Relaxed point defects in Sr2AlCoO6 (Fm-3m)

Each is one defect in a periodic cell, named by the atoms that it adds and removes. Nearby atoms may have rearranged, and its site needn't be the most stable one. Unless it was free, the lattice is the bulk crystal's, which may come from another functional.

One O vacancy (Al8Co8O47Sr16, net moment 16 μB), relaxed in r2SCAN:
79
Lattice="-7.5332 0 7.5332 0 -7.5332 7.5332 15.0665 15.0665 -15.0665" pbc="T T T"
Co 11.304 11.3 -11.3
O 13.2 11.3 -11.3
Al 15.062 11.3 -11.3
O 11.306 13.162 -11.293
Sr 9.423 9.419 -9.419
Sr 13.164 9.424 -9.424
O 11.306 11.307 -9.438
Al 7.584 7.533 -7.533
O 9.438 7.533 -7.533
Co 11.242 7.533 -7.533
O 13.075 7.533 -7.533
Al 14.829 7.533 -7.533
O 7.543 9.437 -7.533
O 11.278 9.4 -7.533
Co 7.554 11.302 -7.533
O 9.41 11.295 -7.533
Al 11.301 11.286 -7.533
O 7.636 13.245 -7.533
O 11.278 7.533 -5.667
O 7.531 11.307 -5.685
Sr 5.675 5.629 -5.629
Sr 9.423 5.647 -5.647
Sr 13.164 5.642 -5.642
O 7.543 7.533 -5.629
Sr 5.675 9.437 -5.629
Sr 9.423 9.419 -5.647
Co 3.771 3.767 -3.767
O 5.667 3.767 -3.767
Al 7.529 3.767 -3.767
O 9.401 3.767 -3.767
O 7.531 5.685 -3.759
Al 3.768 7.533 -3.753
O 5.658 7.533 -3.761
Co 7.554 7.533 -3.764
O 9.41 7.533 -3.772
Al 11.301 7.533 -3.78
O 7.531 9.382 -3.759
Sr 5.675 1.904 -1.904
O 3.773 3.76 -1.904
Sr 1.89 5.647 -1.886
Sr 5.63 5.642 -1.891
Sr 9.408 5.596 -1.937
O 3.745 7.533 -1.866
O 7.531 3.774 -1.848
O 7.636 7.533 -1.822
Co 3.928 0 0
O 5.738 0 0
O 0.102 1.822 0
O 3.668 1.814 0
Co 0.021 3.764 0
O 1.877 3.772 0
Al 3.768 3.78 0
O 5.658 3.772 0
O 0.01 5.629 0
O 3.745 5.667 0
O 0.102 0 1.822
O 3.668 0 1.814
O -0.003 3.759 1.848
Sr 1.874 -1.937 1.937
Sr 1.874 1.937 1.937
O 3.773 3.76 1.904
O 1.868 -3.767 3.767
O 3.773 -1.904 3.76
O -0.003 -1.848 3.759
O -1.875 0 3.761
Co 0.021 0 3.764
O 1.877 0 3.772
O -0.003 1.848 3.759
O -3.761 1.904 3.773
O 3.773 1.904 3.76
Sr 1.874 -5.596 5.596
Sr -1.858 -1.904 5.629
O 0.01 0 5.629
O -0.003 -3.774 5.685
O -3.865 0 5.72
O -1.875 -3.772 7.533
O -3.865 -1.814 7.533
Sr -1.903 -5.642 9.424
O -3.761 -3.76 9.438
